Relaxed crystal structures

LiNi(SO4)F (P-1), relaxed in r2SCAN+U:
{"group": "P-1", "cell": {"a": 5.121, "b": 5.377, "c": 7.135, "alpha": 106.85, "beta": 107.75, "gamma": 98.75}, "sites": [["Li", "2i", 0.279, 0.6452, 0.2958], ["Ni", "1a", 0, 0, 0], ["Ni", "1b", 0, 0, 0.5], ["S", "2i", 0.324, 0.6455, 0.7533], ["O", "2i", 0.092, 0.6507, 0.8374], ["O", "2i", 0.2847, 0.7871, 0.6005], ["O", "2i", 0.317, 0.3619, 0.6425], ["O", "2i", 0.3977, 0.2349, 0.0743], ["F", "2i", 0.1241, 0.9173, 0.2585]]}

Ni(OH)F (Pmn21), relaxed in r2SCAN+U:
{"group": "Pmn2_1", "cell": {"a": 3.057, "b": 4.509, "c": 5.011}, "sites": [["Ni", "2a", 0, 0.267, 0], ["O", "2a", 0, 0.4926, 0.3517], ["F", "2a", 0, 0, 0.659], ["H", "2a", 0, 0.3206, 0.4692]]}

Ni2(PO4)Cl (I41/amd), relaxed in r2SCAN+U:
{"group": "I4_1/amd", "origin": 2, "cell": {"a": 5.277, "c": 14.356}, "sites": [["Ni", "8c", 0, 0, 0], ["P", "4b", 0, 0.25, 0.375], ["Cl", "4a", 0, 0.75, 0.125], ["O", "16h", 0, 0.4903, 0.3124]]}

NiFeO(PO4) (C2/c), relaxed in r2SCAN+U:
{"group": "C2/c", "cell": {"a": 7.559, "b": 7.556, "c": 7.235, "beta": 122.36}, "sites": [["Ni", "4a", 0, 0, 0], ["Fe", "4c", 0.25, 0.25, 0], ["P", "4e", 0, 0.3725, 0.25], ["O", "4e", 0, 0.8607, 0.25], ["O", "8f", 0.0638, 0.2519, 0.1247], ["O", "8f", 0.8121, 0.4925, 0.102]]}
